Relaxed structures from a DFT study of one HF molecule in amorphous Si4O5N2

They can include metastable forms, forms that only their symmetry keeps from distorting, and reference structures, such as a clean host or a free molecule. Many lattices were held, and may come from another functional. Learned potentials proposed many of the starting structures, and made any amorphous part.

A cell of the film with one added HF (1 F, 1 H, 20 N, 50 O and 40 Si atoms), relaxed in r2SCAN+rVV10:
112
Lattice="11.5754 -0.0399 0.2041 -0.0436 11.2367 -0.0769 0.205 -0.0752 11.602" pbc="T T T"
N 1.137 5.126 0.267
O 4.811 6.014 0.342
Si 11.48 6.278 0.254
O 3.188 8.761 0.278
O 0.659 7.744 0.379
O 8.955 7.989 0.429
O 8.933 1.249 0.525
Si 10.392 0.545 0.693
O 6.296 0.971 1.003
Si 1.972 8.295 1.225
O 6.074 8.754 1.374
N 10.29 5.962 1.528
Si 2.418 0.082 1.765
Si 4.155 6.006 1.833
Si 1.825 5.381 1.887
N 2.653 6.882 1.937
Si 9.458 7.473 1.883
O 11.111 3.141 2.021
N 1.469 9.808 1.969
O 3.954 11.073 2.025
N 3.263 4.462 2.169
N 10.968 0.375 2.315
Si 5.304 0.797 2.286
N 1.909 1.642 2.441
O 10.485 8.679 2.406
Si 10.705 4.645 2.603
Si 0.183 1.888 2.671
O 4.662 2.227 2.721
Si 6.416 7.843 2.674
Si 11.438 9.98 2.718
O 5.357 6.595 2.756
N 8.095 7.316 2.897
Si 3.184 2.879 2.95
N 0.616 5.3 3.101
O 6.177 0.103 3.435
O 9.651 4.308 3.818
F 3.193 8.662 4.2
N 6.511 8.731 4.163
O 11.557 10.081 4.337
N 11.426 2.352 4.513
Si 8.05 8.007 4.487
N 2.747 3.072 4.607
O 9.108 9.201 4.641
Si 6.227 10.336 4.619
Si 0.561 5.832 4.725
H 2.514 8.151 4.653
O 8.665 1.984 4.801
Si 9.863 3.081 4.884
Si 1.13 3.004 5.266
O 10.655 6.502 5.294
Si 10.332 9.949 5.356
N 1.391 7.142 5.504
O 7.392 11.009 5.548
O 4.967 10.422 5.616
O 0.723 4.536 5.676
O 8.114 6.968 5.721
O 9.992 0.132 6.027
Si 8.544 0.856 5.991
O 4.561 1.698 6.122
Si 3.319 2.71 6.201
O 9.84 3.567 6.444
Si 11.348 7.511 6.389
O 10.749 8.978 6.558
N 1.698 2.283 6.722
Si 4.822 0.288 6.847
Si 1.882 7.201 7.174
O 2.589 8.634 7.217
O 3.801 3.85 7.254
Si 7.99 6.651 7.295
N 8.425 1.546 7.55
O 7.191 5.27 7.556
O 3.455 11.081 7.566
O 2.817 6.098 7.795
N 0.272 7.226 7.796
O 6.015 0.397 7.937
Si 9.56 2.816 7.878
O 7.109 7.859 7.884
O 9.389 6.572 8.114
Si 3.433 9.587 8.153
Si 1.03 2.433 8.297
O 4.954 9.073 8.327
O 10.978 2.314 8.45
Si 3.004 4.633 8.425
Si 7.03 1.477 8.549
O 6.327 2.938 8.453
Si 7.219 4.238 8.809
Si 5.893 7.925 8.92
O 8.788 3.771 8.958
N 1.55 3.908 9.036
Si 10.549 7.183 9.109
O 1.623 1.217 9.224
O 5.026 6.601 9.183
O 2.793 9.63 9.61
O 9.881 8.582 9.667
N 3.679 4.649 10.013
O 7.381 1.243 10.113
O 6.574 4.835 10.17
Si 5.088 5.501 10.393
O 10.994 6.277 10.394
O 6.529 8.101 10.396
Si 2.178 4.092 10.678
Si 1.704 1.253 10.842
Si 3.525 10.019 10.987
O 5.148 10.225 10.998
Si 9.337 9.212 11.076
O 2.373 2.642 11.343
N 7.874 10.138 11.263
O 11.718 1.287 11.49
Si 6.407 9.282 11.471
N 2.644 0.086 11.634
Si 7.723 0.598 11.555
O 10.502 10.209 11.596

A cell of the film with one added HF (1 F, 1 H, 20 N, 50 O and 40 Si atoms), relaxed in r2SCAN+rVV10:
112
Lattice="11.5754 -0.0399 0.2041 -0.0436 11.2367 -0.0769 0.205 -0.0752 11.602" pbc="T T T"
N 1.148 5.139 0.27
O 4.809 6.016 0.337
Si 11.483 6.281 0.257
O 3.187 8.766 0.281
O 0.657 7.752 0.388
O 8.95 7.996 0.435
O 8.932 1.251 0.531
Si 10.39 0.547 0.696
O 6.299 0.976 1.007
Si 1.973 8.297 1.226
O 6.073 8.764 1.37
N 10.291 5.964 1.528
Si 2.424 0.096 1.774
Si 4.157 6.007 1.829
Si 1.827 5.392 1.898
Si 9.458 7.469 1.882
O 11.105 3.142 2.014
N 2.661 6.898 1.958
N 1.483 9.805 2
O 3.961 11.076 2.016
N 3.266 4.473 2.173
N 10.975 0.371 2.318
Si 5.305 0.805 2.288
N 1.909 1.665 2.417
O 10.486 8.679 2.408
Si 10.705 4.645 2.603
Si 0.189 1.897 2.663
O 4.661 2.235 2.715
Si 6.423 7.847 2.661
Si 11.436 9.976 2.707
O 5.356 6.607 2.752
N 8.094 7.311 2.894
Si 3.183 2.885 2.952
N 0.612 5.3 3.101
O 6.173 0.113 3.444
O 9.649 4.3 3.813
N 6.506 8.734 4.152
O 11.56 10.06 4.35
N 11.429 2.341 4.507
Si 8.043 8.003 4.482
N 2.75 3.075 4.606
O 9.102 9.205 4.608
Si 6.235 10.34 4.622
H 1.519 10.588 4.635
Si 0.552 5.83 4.732
F 2.35 11.047 4.708
O 8.673 1.976 4.799
Si 9.869 3.078 4.881
Si 1.134 2.995 5.264
O 10.626 6.476 5.298
Si 10.31 9.926 5.366
N 1.354 7.126 5.515
O 7.405 11.003 5.546
O 4.981 10.398 5.629
O 0.709 4.52 5.667
O 8.105 6.983 5.727
O 9.999 0.12 6.023
Si 8.552 0.855 5.992
O 4.566 1.692 6.118
Si 3.32 2.7 6.199
O 9.837 3.562 6.44
Si 11.333 7.475 6.401
O 10.712 8.944 6.554
N 1.698 2.283 6.724
Si 4.818 0.282 6.845
Si 1.885 7.213 7.148
O 2.597 8.646 7.201
O 3.798 3.844 7.253
Si 7.995 6.661 7.303
N 8.434 1.541 7.551
O 7.196 5.279 7.56
O 3.465 11.089 7.588
O 2.818 6.107 7.781
N 0.28 7.244 7.813
O 6.024 0.395 7.926
Si 9.563 2.817 7.877
O 7.116 7.869 7.893
O 9.397 6.581 8.114
Si 3.43 9.589 8.155
Si 1.033 2.439 8.296
O 4.95 9.073 8.335
O 6.333 2.939 8.442
Si 3 4.643 8.413
Si 7.033 1.476 8.544
O 10.98 2.317 8.45
Si 7.222 4.239 8.807
Si 5.893 7.928 8.922
O 8.79 3.773 8.955
N 1.548 3.917 9.034
Si 10.557 7.195 9.114
O 1.619 1.222 9.229
O 5.035 6.598 9.177
O 2.785 9.625 9.612
O 9.876 8.589 9.672
N 3.678 4.657 10.005
O 7.382 1.249 10.111
O 6.573 4.828 10.171
Si 5.089 5.5 10.388
O 10.989 6.286 10.403
O 6.524 8.104 10.401
Si 2.18 4.1 10.673
Si 1.701 1.259 10.846
Si 3.517 10.024 10.986
O 5.141 10.233 10.996
Si 9.332 9.217 11.079
O 2.373 2.65 11.339
N 7.871 10.145 11.261
O 11.715 1.292 11.496
Si 6.402 9.292 11.467
N 2.629 0.083 11.641
Si 7.722 0.605 11.555
O 10.5 10.209 11.606

A cell of the film with one added HF (1 F, 1 H, 20 N, 50 O and 40 Si atoms), relaxed in r2SCAN+rVV10:
112
Lattice="11.5754 -0.0399 0.2041 -0.0436 11.2367 -0.0769 0.205 -0.0752 11.602" pbc="T T T"
N 2.429 0.157 0.041
N 1.148 5.133 0.275
O 4.819 6.013 0.341
Si 11.485 6.277 0.258
O 3.185 8.76 0.272
O 0.661 7.745 0.393
O 8.948 7.991 0.44
O 8.933 1.24 0.527
Si 10.394 0.537 0.693
O 6.295 0.982 0.99
Si 1.977 8.291 1.228
O 6.077 8.77 1.383
N 10.292 5.96 1.533
Si 2.423 0.084 1.77
Si 4.162 5.998 1.829
Si 1.832 5.385 1.899
Si 9.47 7.473 1.885
O 11.118 3.133 2.017
N 2.669 6.89 1.957
N 1.494 9.797 2.006
O 3.96 11.07 2.036
N 3.272 4.462 2.171
N 10.985 0.365 2.311
Si 5.313 0.799 2.276
N 1.919 1.641 2.445
O 10.495 8.675 2.411
Si 10.713 4.637 2.603
Si 0.19 1.884 2.67
O 4.671 2.221 2.731
Si 6.428 7.836 2.658
Si 11.449 9.974 2.733
O 5.364 6.598 2.752
N 8.097 7.336 2.901
Si 3.192 2.879 2.957
N 0.62 5.29 3.102
O 6.209 0.079 3.4
O 9.651 4.291 3.808
N 6.461 8.696 4.2
O 11.545 10.075 4.35
N 11.429 2.336 4.511
Si 8.053 8.004 4.497
N 2.75 3.071 4.608
O 9.069 9.237 4.606
Si 6.237 10.35 4.609
Si 0.557 5.828 4.731
O 8.671 1.971 4.797
Si 9.868 3.072 4.881
Si 1.131 2.994 5.266
O 10.629 6.472 5.282
H 5.363 7.779 5.314
Si 10.313 9.932 5.357
N 1.355 7.122 5.512
O 4.948 10.439 5.574
O 7.382 11.015 5.551
O 0.709 4.518 5.669
O 8.113 6.988 5.739
F 4.934 7.195 5.938
O 9.986 0.114 6.041
Si 8.549 0.854 5.995
O 4.566 1.713 6.124
Si 3.322 2.727 6.207
O 9.834 3.559 6.439
Si 11.33 7.475 6.39
O 10.676 8.926 6.539
N 1.705 2.281 6.724
Si 4.819 0.295 6.835
Si 1.886 7.219 7.143
O 2.57 8.663 7.204
O 3.793 3.871 7.256
Si 7.99 6.659 7.315
N 8.428 1.544 7.55
O 7.192 5.277 7.565
O 3.46 11.084 7.556
O 2.794 6.125 7.827
N 0.273 7.246 7.802
O 6.022 0.392 7.915
Si 9.562 2.816 7.878
O 7.138 7.879 7.919
O 9.394 6.56 8.122
Si 3.429 9.589 8.146
Si 1.035 2.438 8.299
O 4.95 9.082 8.337
O 10.982 2.315 8.447
O 6.327 2.936 8.445
Si 2.996 4.657 8.427
Si 7.03 1.475 8.541
Si 7.219 4.237 8.808
Si 5.883 7.921 8.911
O 8.787 3.766 8.957
N 1.55 3.911 9.042
Si 10.557 7.186 9.108
O 1.627 1.219 9.227
O 5.034 6.585 9.171
O 2.789 9.647 9.605
O 9.871 8.577 9.671
N 3.679 4.651 10.017
O 7.38 1.237 10.104
O 6.574 4.822 10.175
Si 5.091 5.497 10.389
O 10.997 6.284 10.403
O 6.493 8.096 10.406
Si 2.181 4.092 10.68
Si 1.701 1.254 10.844
Si 3.519 10.022 10.983
O 5.141 10.238 11.01
Si 9.331 9.207 11.076
N 7.868 10.135 11.258
O 2.368 2.642 11.351
Si 7.724 0.596 11.547
O 11.713 1.282 11.485
Si 6.398 9.286 11.467
O 10.498 10.201 11.6

A cell of the film with one added HF (1 F, 1 H, 20 N, 50 O and 40 Si atoms), relaxed in r2SCAN+rVV10:
112
Lattice="11.5754 -0.0399 0.2041 -0.0436 11.2367 -0.0769 0.205 -0.0752 11.602" pbc="T T T"
N 1.147 5.134 0.271
O 4.818 6.005 0.341
Si 11.482 6.28 0.259
O 3.188 8.758 0.276
O 0.663 7.748 0.382
O 8.947 7.995 0.438
O 8.937 1.24 0.526
Si 10.394 0.538 0.691
F 7.489 4.14 0.895
O 6.291 0.961 1
Si 1.974 8.292 1.227
O 6.076 8.765 1.376
N 10.298 5.967 1.531
Si 2.422 0.084 1.769
Si 4.16 5.998 1.837
Si 1.823 5.386 1.901
Si 9.462 7.471 1.886
O 11.112 3.133 2.015
N 2.663 6.889 1.955
N 1.491 9.798 2.003
O 3.958 11.073 2.036
N 3.264 4.465 2.174
N 10.982 0.365 2.308
Si 5.309 0.805 2.288
N 1.912 1.643 2.44
O 10.493 8.676 2.408
Si 10.694 4.635 2.597
Si 0.182 1.884 2.666
O 4.66 2.229 2.723
Si 6.428 7.845 2.667
Si 11.445 9.975 2.731
O 5.354 6.609 2.754
N 8.098 7.322 2.901
Si 3.183 2.879 2.953
N 0.609 5.286 3.102
O 6.185 0.113 3.438
O 9.646 4.29 3.814
N 6.5 8.732 4.161
O 11.549 10.09 4.348
N 11.42 2.331 4.51
Si 8.046 8.013 4.489
N 2.74 3.066 4.607
O 9.093 9.219 4.626
Si 6.231 10.341 4.617
Si 0.545 5.821 4.73
O 8.664 1.963 4.803
Si 9.858 3.067 4.878
Si 1.121 2.991 5.263
O 10.625 6.477 5.292
Si 10.324 9.938 5.364
N 1.358 7.109 5.514
O 4.947 10.423 5.595
O 7.377 11.005 5.568
O 0.699 4.513 5.672
O 8.102 6.985 5.732
Si 8.542 0.847 6.001
O 9.984 0.115 6.053
O 4.555 1.7 6.126
Si 3.312 2.712 6.202
O 9.827 3.554 6.439
Si 11.337 7.48 6.389
O 10.715 8.943 6.55
N 1.694 2.276 6.723
Si 4.814 0.285 6.842
Si 1.878 7.205 7.148
O 2.594 8.637 7.197
O 3.79 3.857 7.25
Si 7.997 6.668 7.306
N 8.418 1.544 7.557
O 7.178 5.293 7.572
O 3.455 11.075 7.565
O 2.814 6.115 7.806
N 0.273 7.239 7.806
O 6.007 0.397 7.934
Si 9.558 2.811 7.876
O 7.127 7.88 7.904
O 9.391 6.564 8.125
Si 3.425 9.579 8.15
Si 1.029 2.433 8.298
O 4.945 9.06 8.333
O 6.319 2.944 8.448
Si 2.992 4.644 8.419
O 10.976 2.314 8.453
Si 7.021 1.477 8.551
Si 7.222 4.236 8.795
Si 5.897 7.925 8.925
O 8.785 3.774 8.954
N 1.546 3.91 9.038
Si 10.556 7.189 9.113
O 1.626 1.218 9.225
O 5.063 6.572 9.165
O 2.785 9.628 9.607
O 9.869 8.579 9.669
N 3.676 4.65 10.008
O 7.369 1.259 10.117
O 6.586 4.814 10.195
Si 5.076 5.5 10.392
O 10.994 6.282 10.402
O 6.506 8.095 10.413
Si 2.175 4.092 10.68
Si 1.702 1.252 10.844
Si 3.518 10.017 10.983
O 5.14 10.23 10.995
Si 9.331 9.213 11.077
O 2.374 2.642 11.343
N 7.869 10.144 11.25
O 11.716 1.285 11.485
Si 6.403 9.293 11.472
N 2.636 0.08 11.639
Si 7.723 0.608 11.558
O 10.503 10.203 11.593
H 7.346 4.363 11.667

A cell of the film with one added HF (1 F, 1 H, 20 N, 50 O and 40 Si atoms), relaxed in r2SCAN+rVV10:
112
Lattice="11.5754 -0.0399 0.2041 -0.0436 11.2367 -0.0769 0.205 -0.0752 11.602" pbc="T T T"
N 2.433 0.183 0.052
O 10.304 10.25 0.124
N 1.147 5.16 0.296
Si 11.479 6.302 0.279
O 3.179 8.786 0.298
O 4.795 6.049 0.356
O 0.656 7.771 0.406
O 8.939 8.013 0.473
O 8.938 1.258 0.55
Si 10.39 0.542 0.726
O 6.301 0.996 1.008
Si 1.965 8.322 1.249
O 6.074 8.787 1.401
N 10.291 5.985 1.55
Si 2.419 0.112 1.784
Si 1.826 5.418 1.923
Si 4.155 6.037 1.853
Si 9.464 7.497 1.917
O 11.118 3.165 2.034
N 2.658 6.924 1.983
N 1.485 9.83 2.024
O 3.957 11.102 2.047
N 3.266 4.497 2.193
N 10.98 0.4 2.347
Si 5.312 0.83 2.29
N 1.916 1.674 2.456
O 10.504 8.683 2.46
Si 10.709 4.669 2.619
Si 0.187 1.914 2.686
O 4.666 2.259 2.726
Si 6.429 7.87 2.691
O 5.359 6.629 2.773
Si 11.44 10.002 2.762
N 8.098 7.342 2.932
Si 3.189 2.91 2.965
N 0.614 5.323 3.125
O 6.183 0.138 3.445
O 9.647 4.327 3.823
N 6.5 8.762 4.181
O 11.546 10.119 4.38
N 11.43 2.376 4.527
Si 8.046 8.045 4.516
N 2.751 3.096 4.623
Si 6.23 10.373 4.629
O 9.085 9.258 4.651
O 8.676 2.009 4.813
Si 0.551 5.867 4.751
Si 9.87 3.109 4.891
Si 1.132 3.036 5.275
O 10.626 6.505 5.319
Si 10.318 9.971 5.394
N 1.353 7.162 5.53
O 4.948 10.451 5.609
O 7.375 11.053 5.572
O 0.723 4.558 5.691
O 8.105 7.019 5.757
Si 8.539 0.89 6.009
O 9.979 0.154 6.076
O 4.558 1.726 6.134
Si 3.318 2.739 6.218
O 9.853 3.611 6.45
Si 11.331 7.515 6.417
O 10.7 8.974 6.58
N 1.692 2.309 6.735
Si 4.821 0.315 6.857
Si 1.881 7.24 7.162
O 2.615 8.662 7.221
O 3.793 3.869 7.28
Si 7.999 6.689 7.329
N 8.402 1.619 7.546
O 7.191 5.308 7.578
O 3.459 11.11 7.583
O 2.81 6.128 7.791
N 0.281 7.269 7.829
O 6.017 0.431 7.942
Si 9.535 2.878 7.873
O 7.123 7.893 7.931
O 9.401 6.589 8.137
Si 3.44 9.613 8.17
Si 1.037 2.472 8.307
Si 2.991 4.675 8.435
O 4.966 9.114 8.351
O 10.955 2.306 8.459
O 6.319 2.977 8.483
Si 7.024 1.514 8.567
Si 7.21 4.279 8.833
Si 5.893 7.958 8.949
H 10.496 0.805 9.045
O 8.788 3.82 8.975
N 1.534 3.943 9.051
Si 10.563 7.203 9.138
O 1.593 1.244 9.238
O 5.014 6.636 9.194
F 10.073 0.015 9.365
O 2.797 9.659 9.626
O 9.883 8.574 9.72
N 3.666 4.685 10.025
O 7.373 1.278 10.128
O 6.564 4.877 10.192
Si 5.075 5.539 10.407
O 11.005 6.279 10.416
O 6.51 8.115 10.435
Si 2.171 4.124 10.697
Si 1.692 1.272 10.861
Si 3.524 10.043 11.006
O 5.146 10.25 11.025
Si 9.345 9.232 11.11
O 2.36 2.667 11.348
N 7.876 10.158 11.277
O 11.71 1.287 11.511
Si 6.411 9.309 11.495
Si 7.733 0.617 11.56

A cell of the film with one added HF (1 F, 1 H, 20 N, 50 O and 40 Si atoms), relaxed in r2SCAN+rVV10:
112
Lattice="11.5754 -0.0399 0.2041 -0.0436 11.2367 -0.0769 0.205 -0.0752 11.602" pbc="T T T"
Si 11.472 6.244 0.242
N 1.164 5.128 0.262
O 4.801 5.993 0.324
O 3.167 8.735 0.253
O 0.651 7.715 0.396
O 8.945 7.97 0.428
O 8.928 1.206 0.534
Si 10.374 0.482 0.709
O 6.287 0.96 0.98
Si 1.968 8.262 1.22
O 6.058 8.735 1.359
N 10.29 5.938 1.523
Si 2.414 0.057 1.76
Si 4.16 5.979 1.82
Si 1.829 5.37 1.887
Si 9.463 7.444 1.876
O 11.122 3.097 2.01
N 2.669 6.873 1.959
N 1.494 9.77 2.003
O 3.955 11.053 2.005
N 3.267 4.443 2.16
N 10.988 0.329 2.309
Si 5.304 0.782 2.267
N 1.913 1.615 2.433
O 10.491 8.65 2.403
Si 10.705 4.611 2.581
Si 6.422 7.82 2.65
Si 0.189 1.852 2.67
O 4.66 2.207 2.709
O 5.363 6.571 2.739
Si 11.451 9.936 2.736
Si 3.184 2.862 2.941
N 8.093 7.297 2.885
N 0.614 5.26 3.087
O 6.182 0.084 3.411
O 9.644 4.256 3.783
N 6.492 8.709 4.141
O 11.55 10.051 4.352
N 11.422 2.305 4.505
Si 8.039 7.992 4.472
N 2.743 3.046 4.594
O 9.082 9.204 4.596
Si 6.224 10.318 4.597
Si 0.544 5.798 4.715
O 8.666 1.935 4.777
Si 9.857 3.042 4.86
Si 1.125 2.969 5.254
O 10.617 6.443 5.269
Si 10.31 9.908 5.353
N 1.344 7.093 5.498
O 7.371 10.985 5.544
O 4.94 10.406 5.573
O 0.701 4.491 5.658
O 8.099 6.969 5.714
O 9.979 0.089 6.035
Si 8.538 0.824 5.981
O 4.562 1.682 6.108
Si 3.319 2.695 6.189
O 9.816 3.542 6.411
Si 11.318 7.448 6.372
O 10.677 8.904 6.537
N 1.702 2.253 6.71
Si 4.814 0.266 6.825
Si 1.863 7.187 7.133
O 3.796 3.844 7.23
O 2.582 8.619 7.185
Si 7.977 6.639 7.287
N 8.413 1.525 7.531
O 7.161 5.263 7.533
O 3.446 11.063 7.542
O 2.799 6.092 7.782
N 0.258 7.219 7.788
O 6.007 0.37 7.917
Si 9.545 2.802 7.851
O 7.096 7.848 7.876
O 9.373 6.549 8.106
Si 3.414 9.568 8.13
Si 1.017 2.42 8.275
O 4.936 9.058 8.316
O 10.967 2.291 8.406
O 6.308 2.914 8.434
Si 2.994 4.625 8.401
Si 7.02 1.457 8.53
Si 7.198 4.221 8.779
O 8.762 3.759 8.909
Si 5.875 7.909 8.906
N 1.549 3.887 9.013
Si 10.539 7.176 9.094
O 1.579 1.194 9.219
O 5.009 6.585 9.169
O 9.842 8.569 9.644
O 2.771 9.625 9.586
N 3.672 4.624 9.993
O 7.384 1.223 10.094
O 6.559 4.814 10.146
Si 5.076 5.48 10.374
O 10.997 6.306 10.39
O 6.506 8.086 10.385
Si 2.166 4.082 10.658
Si 1.681 1.231 10.831
F 10.593 3.662 11.02
Si 3.5 9.996 10.967
O 5.123 10.212 10.989
Si 9.317 9.181 11.061
O 2.329 2.626 11.331
H 10.919 2.817 11.304
N 7.859 10.117 11.253
Si 7.715 0.577 11.538
O 11.672 1.281 11.489
Si 6.386 9.267 11.457
N 2.602 0.054 11.628
O 10.497 10.169 11.58

A cell of the film with one added HF (1 F, 1 H, 20 N, 50 O and 40 Si atoms), relaxed in r2SCAN+rVV10:
112
Lattice="11.6314 -0.2561 0.1706 -0.2457 10.8403 -0.216 0.1691 -0.2202 11.2723" pbc="T T T"
Si 8.271 3.307 0.129
O 3.533 6.303 0.122
O 6.789 9.895 0.194
N 11.216 9.054 0.44
N 8.316 8.076 0.637
O 5.274 1.055 0.848
O 2.003 8.146 0.832
O 7.918 4.717 0.889
O 10.833 0.739 0.972
O 5.396 4.916 1.011
N 2.624 1.887 1.246
O 8.955 2.392 1.289
Si 9.822 8.463 1.313
Si 3.006 7.021 1.481
Si 0.59 8.652 1.504
Si 7.586 9.445 1.57
O 0.098 3.078 1.828
Si 4.092 1.348 1.921
Si 6.727 4.989 1.928
Si 10.37 1.897 1.966
N 10.842 7.407 2.213
N 9.078 9.701 2.346
Si 1.55 2.589 2.425
O 4.253 7.529 2.409
O 2.03 6.266 2.498
O 6.67 6.445 2.63
O 6.441 9.669 2.676
N 1.073 9.525 2.849
O 3.765 0.089 2.938
O 4.51 2.595 2.858
O 6.773 3.877 3.094
O 2.028 3.873 3.313
Si 5.338 6.899 3.448
N 1.41 1.351 3.601
N 10.18 1.366 3.576
Si 2.344 -0.099 3.714
O 6.609 1.354 3.652
O 11.424 5.157 3.679
Si 1.418 5.311 3.651
Si 10.657 6.598 3.704
Si 5.829 2.751 3.754
Si 9.608 -0.237 3.985
Si 6.719 -0.164 4.155
O 4.672 5.602 4.209
O 9.112 6.365 4.182
Si 0.336 9.392 4.425
Si 11.558 1.106 4.625
O 5.902 7.862 4.607
N 10.745 10.312 4.762
N 7.962 10.555 4.775
N 11.515 7.537 4.891
O 5.231 10.309 4.89
N 1.812 10.084 5.136
O 1.706 5.849 5.183
N 5.405 3.191 5.358
Si 5.373 4.929 5.528
O 6.866 5.546 5.535
Si 8.444 5.804 5.563
O 0.129 2.324 5.73
Si 5.285 8.888 5.673
O 9.116 4.368 5.864
Si 0.765 6.96 5.936
O 3.801 8.435 5.987
O 9.098 1.874 6.382
Si 8.201 0.552 6.498
Si 2.509 9.272 6.489
O 6.733 1.19 6.692
Si 5.413 2.114 6.715
O 8.764 6.819 6.789
O 4.609 5.369 6.886
O 1.497 8.061 6.859
O 6.14 9.022 7.017
O 4.241 1.037 7.065
Si 9.072 3.33 7.086
O 11.292 6.088 7.103
Si 11.552 2.001 7.506
N 8.32 10.472 7.695
O 11.152 0.434 7.828
Si 10.042 6.899 7.788
O 2.92 9.97 7.919
N 10.488 3.273 7.988
O 10.309 8.502 7.988
O 1.317 2.673 8.054
N 5.35 3.087 8.082
O 7.885 3.746 8.139
Si 9.935 10.102 8.232
Si 4.51 4.566 8.301
Si 6.858 9.73 8.289
Si 4.246 0.283 8.549
O 2.965 4.616 8.736
Si 6.603 3.539 9.142
O 9.824 5.878 9.069
N 5.901 -0.055 9.197
Si 1.651 3.798 9.188
O 7.399 8.485 9.209
Si 10.494 4.379 9.307
O 0.431 4.816 9.51
N 5.615 4.954 9.574
O 10.161 10.277 9.824
N 3.97 1.254 9.957
O 9.627 3.59 10.429
O 1.4 0.336 10.487
Si 5.68 1.107 10.521
N 6.992 2.453 10.468
O 1.891 2.973 10.535
F 3.768 9.31 10.701
Si 2.511 1.508 10.835
Si 7.242 8.178 10.777
Si 11.336 10.353 10.944
Si 5.254 5.715 11.045
O 6.079 7.108 11.069
H 3.048 8.807 11.081

A cell of the film with one added HF (1 F, 1 H, 20 N, 50 O and 40 Si atoms), relaxed in r2SCAN+rVV10:
112
Lattice="11.6314 -0.2561 0.1706 -0.2457 10.8403 -0.216 0.1691 -0.2202 11.2723" pbc="T T T"
Si 8.26 3.298 0.131
O 3.525 6.289 0.145
O 6.789 9.877 0.183
N 11.222 9.069 0.446
N 8.334 8.079 0.638
O 2.024 8.189 0.842
O 5.253 1.008 0.854
O 7.913 4.712 0.88
O 10.823 0.752 0.966
O 5.396 4.906 1.007
N 2.613 1.881 1.25
O 8.939 2.387 1.297
Si 9.838 8.471 1.321
Si 3.007 7.066 1.472
Si 0.618 8.669 1.497
Si 7.593 9.444 1.563
O 0.089 3.084 1.828
Si 4.084 1.353 1.93
Si 6.724 4.989 1.921
Si 10.361 1.902 1.969
N 10.859 7.423 2.22
N 9.079 9.708 2.349
Si 1.543 2.602 2.427
O 4.273 7.554 2.398
O 2.056 6.301 2.519
O 6.68 6.446 2.619
O 6.443 9.68 2.664
O 4.52 2.612 2.839
N 1.064 9.548 2.861
O 3.761 0.109 2.963
O 6.78 3.882 3.094
O 2.037 3.889 3.296
Si 5.346 6.906 3.432
N 1.403 1.373 3.614
O 6.605 1.359 3.649
N 10.173 1.373 3.579
Si 1.438 5.331 3.646
Si 2.332 -0.079 3.722
Si 5.832 2.758 3.749
O 11.442 5.168 3.677
Si 10.672 6.606 3.703
Si 9.603 -0.231 3.989
Si 6.718 -0.16 4.147
O 4.679 5.611 4.198
O 9.128 6.361 4.183
Si 0.327 9.401 4.429
Si 11.548 1.118 4.632
O 5.926 7.862 4.593
N 10.737 10.322 4.771
N 7.955 10.56 4.777
N 11.523 7.543 4.903
O 5.234 10.309 4.885
O 1.712 5.848 5.19
N 1.803 10.106 5.15
N 5.398 3.191 5.354
Si 5.377 4.935 5.518
O 6.874 5.542 5.522
Si 8.451 5.802 5.559
O 0.117 2.33 5.742
Si 5.298 8.881 5.655
O 9.113 4.364 5.876
Si 0.771 6.957 5.942
O 3.804 8.43 5.937
O 9.083 1.869 6.393
Si 8.184 0.548 6.505
Si 2.521 9.261 6.455
O 6.716 1.188 6.708
Si 5.397 2.118 6.715
O 8.77 6.817 6.785
O 4.62 5.379 6.873
O 1.519 8.057 6.865
O 6.135 9.02 7.008
O 4.229 1.019 7.069
Si 9.056 3.325 7.096
O 11.303 6.093 7.118
Si 11.54 2 7.517
N 8.311 10.46 7.697
O 11.143 0.43 7.832
Si 10.042 6.895 7.793
O 2.991 9.886 7.935
N 10.475 3.27 7.995
O 10.309 8.499 7.995
O 1.302 2.666 8.072
N 5.313 3.088 8.084
O 7.861 3.729 8.145
Si 9.927 10.098 8.236
Si 4.498 4.598 8.295
Si 6.862 9.696 8.29
Si 4.27 0.271 8.546
O 2.944 4.638 8.7
H 3.533 8.321 8.777
F 4.151 7.643 9.006
Si 6.572 3.53 9.146
O 9.816 5.871 9.07
N 5.9 -0.094 9.215
Si 1.651 3.809 9.185
O 7.411 8.455 9.206
Si 10.484 4.372 9.315
O 0.419 4.805 9.526
N 5.602 4.947 9.58
O 10.15 10.276 9.827
N 3.964 1.194 9.974
O 9.615 3.573 10.428
O 1.384 0.358 10.472
Si 5.686 1.084 10.535
N 6.971 2.435 10.472
O 1.944 2.997 10.531
Si 2.504 1.513 10.838
Si 7.256 8.153 10.778
Si 11.328 10.36 10.944
Si 5.238 5.716 11.048
O 6.098 7.089 11.096
